Relaxed structures: Pbam PbZrO3(001) on I4/mmm Ba2SnO4(001)

1 cell of PbZrO3(001) on 4 of Ba2SnO4(001), with [100] along [1-10]; the film is strained by −0.3% and −0.7% in the plane and +0.6% along its normal. The learned potential PET-MAD placed the film on the substrate, for up to three pairs of terminations. DFT then relaxed up to 6 Å on each side of the interface, with the rest of the substrate held and the rest of the film rigid, and the same atoms of each slab alone.

The strained slab of Pbam PbZrO3(001) alone (72 O, 24 Pb and 24 Zr atoms), relaxed in r2SCAN+rVV10:
120
Lattice="4.1438 4.1438 0 -8.2876 8.2876 0 0 0 36" pbc="T T F"
Pb -0.146 3.825 6.549
Pb -0.315 8.135 6.548
Pb -3.833 8.429 6.548
Pb 0.14 0.305 6.552
O -1.416 1.984 6.678
O 1.411 2.148 6.678
O -2.159 6.869 6.679
O -1.989 9.696 6.679
O -1.627 4.203 8.365
O 0.063 6.658 8.364
O -6.666 8.217 8.368
O -4.21 9.905 8.365
Zr -6.211 6.221 8.646
Zr -2.08 6.2 8.646
Zr 2.06 6.205 8.645
Zr -6.207 10.36 8.644
O 2.074 4.138 8.694
O -4.145 6.21 8.701
O -0.001 2.068 9.169
O -2.073 8.282 9.17
Pb 0.173 0.213 10.735
O -2.242 2.43 10.712
Pb -0.173 3.918 10.735
O -1.704 6.042 10.712
Pb -0.222 8.108 10.733
Pb -3.924 8.458 10.732
O -6.048 9.991 10.712
O -2.443 10.522 10.712
O -0.001 2.071 12.384
O -2.073 8.283 12.383
O 2.071 4.139 12.601
O -4.144 6.207 12.586
Zr -6.178 6.238 12.771
Zr -2.111 6.183 12.77
Zr 2.043 6.178 12.771
Zr -6.187 10.385 12.771
O -1.851 4.171 13.033
O 0.031 6.433 13.039
O -6.446 8.25 13.028
O -4.176 10.129 13.036
O -1.619 2.027 14.835
O 1.615 2.103 14.835
Pb -0.191 3.997 14.834
O -2.121 6.665 14.835
Pb -0.125 8.068 14.833
Pb -8.097 8.415 14.837
Pb -4.013 8.492 14.837
O -2.028 9.906 14.834
O -1.847 4.171 16.635
O 0.031 6.439 16.633
O -6.445 8.25 16.641
O -4.176 10.128 16.634
Zr -6.177 6.238 16.899
Zr -2.109 6.183 16.9
Zr 2.043 6.179 16.9
Zr -6.188 10.385 16.898
O 2.071 4.139 17.067
O -4.144 6.205 17.084
O -0.001 2.069 17.286
O -2.078 8.282 17.288
Pb 0.165 0.204 18.957
O -2.233 2.415 18.955
Pb -0.16 3.917 18.956
O -1.699 6.056 18.956
Pb -0.214 8.099 18.954
Pb -3.932 8.465 18.956
O -6.059 10.009 18.955
O -2.446 10.511 18.955
O -0.001 2.071 20.626
O -2.073 8.283 20.624
O 2.071 4.139 20.843
O -4.144 6.207 20.828
Zr -6.178 6.238 21.012
Zr -2.111 6.183 21.012
Zr 2.043 6.178 21.013
Zr -6.187 10.385 21.012
O -1.851 4.171 21.274
O 0.031 6.433 21.281
O -6.446 8.25 21.27
O -4.176 10.129 21.277
O -1.619 2.027 23.076
O 1.615 2.103 23.076
Pb -0.191 3.997 23.075
O -2.121 6.665 23.076
Pb -0.125 8.068 23.075
Pb -8.097 8.415 23.078
Pb -4.013 8.492 23.078
O -2.028 9.906 23.076
O -1.847 4.171 24.877
O 0.031 6.439 24.875
O -6.445 8.25 24.882
O -4.176 10.128 24.876
Zr -6.192 6.239 25.129
Zr -2.098 6.184 25.13
Zr 2.045 6.188 25.134
Zr -6.191 10.378 25.134
O 2.071 4.139 25.255
O -4.144 6.209 25.28
O -0.001 2.067 25.613
O -2.075 8.282 25.613
O -1.859 5.981 27.21
O -6.425 6.44 27.21
O 1.836 6.405 27.212
O -5.982 10.159 27.212
Pb 0.034 0.236 27.348
Pb -0.252 8.245 27.334
Pb -3.901 8.319 27.339
Pb -0.041 3.89 27.352
O 0.001 2.064 28.869
O -2.071 8.281 28.864
O 2.071 4.137 29.195
Zr -2.059 6.074 29.154
O -4.142 6.205 29.189
Zr 1.93 6.223 29.159
Zr -6.231 6.345 29.155
Zr -6.079 10.339 29.159
O -1.933 4.098 29.461
O -0.039 6.344 29.48
O -6.351 8.319 29.466
O -4.106 10.22 29.477
